Relaxed structures: P63/mcm Sc5Si3(0001) on P63/mmc AuSn(0001)

1 cell of Sc5Si3(0001) on 3 of AuSn(0001), with [2-1-10] along [1-100]; the film is strained by −4.8% and −4.8% in the plane and +2.4% along its normal. The learned potential PET-MAD placed the film on the substrate, for up to three pairs of terminations. DFT then relaxed up to 6 Å on each side of the interface, with the rest of the substrate held and the rest of the film rigid, and the same atoms of each slab alone.

The interface (15 Au, 20 Sc, 12 Si and 15 Sn atoms), relaxed in r2SCAN+rVV10:
62
Lattice="0 7.5072 0 -6.5014 -3.7536 0 0 0 38.4" pbc="T T F"
Sn -4.341 -2.502 7.512
Sn -2.174 1.251 7.512
Sn -0.007 5.005 7.512
Au -4.341 0 8.698
Au -0.006 0 8.698
Au -2.173 3.754 8.698
Sn -2.17 -1.251 10.146
Sn -4.337 2.502 10.146
Sn -0.003 2.502 10.146
Au -4.337 -0.001 11.576
Au -0.003 0 11.576
Au -2.17 3.753 11.576
Sn -4.334 -2.502 12.984
Sn -2.167 1.251 12.984
Sn 0 5.005 12.984
Au -4.334 0 14.381
Au 0 0 14.381
Au -2.167 3.754 14.381
Sn -2.126 -1.219 15.793
Sn -4.38 2.531 15.789
Sn -0.004 2.454 15.793
Au -4.325 0.004 17.204
Au -2.16 3.752 17.202
Au -6.491 3.752 17.335
Sn -6.493 1.127 18.414
Sn -2.252 1.307 18.416
Sn -4.223 5.065 18.409
Au -6.483 -2.04 20.071
Au -5.013 2.904 20.064
Au -1.457 6.653 20.072
Sc -4.317 0.003 20.4
Sc -2.156 3.752 20.401
Si -6.489 -0.696 22.166
Si -3.842 2.227 22.159
Si -2.632 5.983 22.162
Sc -1.548 0.905 22.355
Sc -6.486 1.947 22.355
Sc -4.921 4.659 22.352
Sc -4.32 0.003 23.608
Sc -2.155 3.756 23.608
Si -6.488 0.754 25.095
Si -2.586 1.503 25.095
Si -3.887 5.258 25.096
Sc -6.487 -1.954 25.169
Sc -4.93 2.857 25.172
Sc -1.543 6.611 25.173
Sc -4.322 0.003 26.633
Sc -2.151 3.754 26.633
Si -6.487 -0.762 28.114
Sc -1.546 0.905 28.081
Sc -6.485 1.954 28.082
Si -3.899 2.263 28.105
Sc -4.921 4.662 28.084
Si -2.57 6.017 28.101
Sc -4.312 0.002 29.634
Sc -2.158 3.757 29.635
Si -6.484 0.86 30.865
Si -2.491 1.451 30.884
Si -3.977 5.205 30.892
Sc -6.486 -1.834 30.951
Sc -4.826 2.798 30.954
Sc -1.642 6.552 30.95

The strained slab of P63/mcm Sc5Si3(0001) alone (20 Sc and 12 Si atoms), relaxed in r2SCAN+rVV10:
32
Lattice="0 7.5072 0 -6.5014 -3.7536 0 0 0 24" pbc="T T F"
Sc -4.315 0.015 6.783
Sc -2.158 3.752 6.783
Si -6.487 -0.73 8.134
Si -2.598 6.006 8.134
Si -3.877 2.253 8.152
Sc -4.895 -2.826 8.548
Sc -1.578 0.927 8.547
Sc -6.488 1.922 8.552
Sc -4.322 0.005 9.788
Sc -2.154 3.764 9.788
Si -3.89 -2.246 11.311
Si -6.489 0.762 11.307
Si -2.584 1.507 11.306
Sc -6.488 -1.95 11.398
Sc -1.543 -0.89 11.401
Sc -4.932 2.863 11.396
Sc -4.323 0.008 12.846
Sc -2.152 3.759 12.846
Sc -4.922 -2.84 14.297
Si -2.571 -1.485 14.314
Si -6.487 -0.757 14.327
Sc -1.547 0.911 14.294
Sc -6.486 1.959 14.294
Si -3.9 2.268 14.318
Sc -4.313 0.007 15.847
Sc -2.159 3.762 15.848
Si -3.978 -2.297 17.104
Si -6.485 0.866 17.078
Si -2.492 1.456 17.096
Sc -6.487 -1.828 17.164
Sc -4.827 2.803 17.167
Sc -1.643 6.557 17.163

The interface (15 Au, 20 Sc, 12 Si and 15 Sn atoms), relaxed in r2SCAN+rVV10:
62
Lattice="0 7.5072 0 -6.5014 -3.7536 0 0 0 38.4" pbc="T T F"
Sn -4.341 -2.502 6.74
Sn -2.174 1.251 6.74
Sn -0.007 5.005 6.74
Au -4.341 0 7.926
Au -0.006 0 7.926
Au -2.173 3.754 7.926
Sn -2.17 -1.251 9.374
Sn -4.337 2.502 9.374
Sn -0.003 2.502 9.374
Au -4.337 -0.001 10.804
Au -0.003 0 10.804
Au -2.17 3.753 10.804
Sn -4.334 -2.502 12.212
Sn -2.167 1.251 12.212
Sn 0 5.005 12.212
Au -4.334 0 13.609
Au 0 0 13.609
Au -2.167 3.754 13.609
Sn -2.168 -1.247 14.995
Sn -0.01 2.501 14.995
Sn -4.343 2.51 15.061
Au -4.349 0.015 16.416
Au -2.165 3.705 16.428
Au -6.469 3.771 16.437
Sn -4.255 -2.424 17.638
Sn -0.095 5.012 17.629
Sn -2.129 1.136 17.662
Au -4.41 0.623 19.226
Au -5.862 3.448 19.238
Au -2.709 3.37 19.234
Sc -0.008 2.471 19.702
Si -4.355 -0.552 21.416
Si -0.449 0.254 21.405
Sc -2.758 1.543 21.435
Sc -5.932 1.577 21.445
Si -1.702 3.976 21.418
Sc -4.315 4.313 21.459
Sc -0.003 2.475 22.836
Sc -2.166 6.236 22.781
Si -4.328 -2.029 24.299
Sc -4.343 0.684 24.306
Si -1.743 0.973 24.3
Sc -5.889 3.382 24.312
Sc -2.777 3.371 24.307
Si -0.435 4.738 24.299
Sc -0.001 2.478 25.813
Sc -2.169 6.232 25.813
Sc -5.895 1.585 27.229
Sc -2.784 1.577 27.23
Sc -4.331 4.272 27.221
Si -4.353 -0.506 27.287
Si -0.412 0.233 27.292
Si -1.742 3.956 27.289
Sc -2.174 6.227 28.727
Sc -6.498 -1.27 28.867
Sc -5.91 3.421 30.043
Sc -4.362 0.646 30.058
Sc -2.735 3.375 30.055
Si -4.276 -2.03 30.335
Si -1.77 0.93 30.301
Si -0.461 4.787 30.319
Sc -2.167 6.245 31.7

The strained slab of P63/mcm Sc5Si3(0001) alone (20 Sc and 12 Si atoms), relaxed in r2SCAN+rVV10:
32
Lattice="0 7.5072 0 -6.5014 -3.7536 0 0 0 25.6" pbc="T T F"
Sc -6.391 -1.36 6.872
Si -1.699 3.942 7.989
Si -4.344 -0.532 8.336
Si -0.372 0.259 8.34
Sc -5.931 1.56 8.442
Sc -2.729 1.543 8.517
Sc -4.277 4.295 8.589
Sc -2.115 6.152 9.709
Sc -0.067 2.559 9.83
Si -1.74 0.959 11.246
Si -4.323 -2.033 11.26
Sc -4.33 0.671 11.291
Sc -5.891 3.386 11.32
Si -0.426 4.749 11.347
Sc -2.778 3.367 11.453
Sc 0 2.48 12.81
Sc -2.167 6.234 12.81
Sc -5.894 1.586 14.226
Sc -2.782 1.578 14.227
Sc -4.33 4.273 14.217
Si -4.351 -0.505 14.284
Si -0.411 0.235 14.289
Si -1.741 3.957 14.285
Sc -2.173 6.228 15.724
Sc -6.497 -1.269 15.864
Sc -5.908 3.422 17.04
Sc -4.361 0.648 17.054
Sc -2.733 3.376 17.051
Si -4.274 -2.029 17.332
Si -1.768 0.931 17.298
Si -0.46 4.789 17.315
Sc -2.166 6.246 18.697

The interface (15 Au, 20 Sc, 12 Si and 15 Sn atoms), relaxed in r2SCAN+rVV10:
62
Lattice="0 7.5072 0 -6.5014 -3.7536 0 0 0 38.4" pbc="T T F"
Sn -4.341 -2.502 6.943
Sn -2.174 1.251 6.943
Sn -0.007 5.005 6.943
Au -4.341 0 8.129
Au -0.006 0 8.129
Au -2.173 3.754 8.129
Sn -2.17 -1.251 9.577
Sn -4.337 2.502 9.577
Sn -0.003 2.502 9.577
Au -4.337 -0.001 11.007
Au -0.003 0 11.007
Au -2.17 3.753 11.007
Sn -4.334 -2.502 12.415
Sn -2.167 1.251 12.415
Sn 0 5.005 12.415
Au -4.334 0 13.812
Au 0 0 13.812
Au -2.167 3.754 13.812
Sn -6.46 -1.283 15.236
Sn -2.162 -1.209 15.236
Sn -4.366 2.47 15.249
Au -2.142 3.749 16.49
Au -4.32 -0.024 16.724
Au -6.491 3.731 16.724
Sn -4.371 -2.503 18.01
Sn -6.451 1.247 18.016
Sn -2.158 1.203 17.998
Au -2.174 3.744 19.175
Au -4.354 -0.027 19.685
Au -6.475 3.725 19.686
Si -2.169 -0.785 20.859
Si -6.045 -1.553 21.038
Si -4.789 2.203 21.063
Sc -2.167 1.873 21.17
Sc -3.75 4.612 21.226
Sc -0.582 4.613 21.215
Sc -4.257 -0.067 22.503
Sc -0.083 7.451 22.503
Si -4.77 -2.321 23.988
Si -6.07 1.434 23.98
Si -2.169 0.696 24.093
Sc -3.726 2.795 24.051
Sc -0.614 2.796 24.061
Sc -2.169 5.478 24.138
Sc -4.369 -0.067 25.522
Sc -6.473 3.68 25.523
Si -6.085 -1.567 27.049
Si -2.174 -0.831 27.046
Sc -2.165 1.895 26.986
Si -4.759 2.186 27.049
Sc -3.718 4.577 26.977
Sc -0.619 4.58 26.979
Sc -4.338 -0.07 28.524
Sc -6.499 3.68 28.526
Sc -3.725 2.781 29.823
Sc -0.606 2.783 29.809
Sc -2.176 5.484 29.817
Si -4.819 -2.296 30.104
Si -2.166 0.626 30.099
Si -6.025 1.459 30.106
Sc -4.335 -0.068 31.552
Sc -0.002 7.444 31.552

The strained slab of P63/mcm Sc5Si3(0001) alone (20 Sc and 12 Si atoms), relaxed in r2SCAN+rVV10:
32
Lattice="0 7.5072 0 -6.5014 -3.7536 0 0 0 24" pbc="T T F"
Si -6.136 -1.544 6.774
Si -2.165 -0.917 6.762
Sc -2.165 1.756 6.784
Si -4.694 2.21 6.778
Sc -3.823 4.626 6.788
Sc -0.506 4.627 6.787
Sc -4.327 -0.085 8.08
Sc -0.003 7.424 8.08
Sc -3.72 2.772 9.633
Sc -0.609 2.772 9.634
Sc -2.165 5.466 9.634
Si -4.768 -2.336 9.656
Si -2.165 0.664 9.662
Si -6.063 1.419 9.653
Sc -4.335 -0.083 11.148
Sc -6.498 3.668 11.149
Sc -2.16 1.881 12.6
Sc -3.713 4.564 12.59
Sc -0.613 4.566 12.593
Si -6.08 -1.58 12.663
Si -2.168 -0.845 12.66
Si -4.753 2.172 12.663
Sc -4.332 -0.084 14.138
Sc -6.494 3.666 14.14
Sc -3.72 2.767 15.437
Sc -0.601 2.77 15.423
Sc -2.17 5.47 15.431
Si -4.814 -2.31 15.717
Si -2.161 0.612 15.712
Si -6.02 1.446 15.72
Sc -4.33 -0.082 17.166
Sc -6.498 3.676 17.166
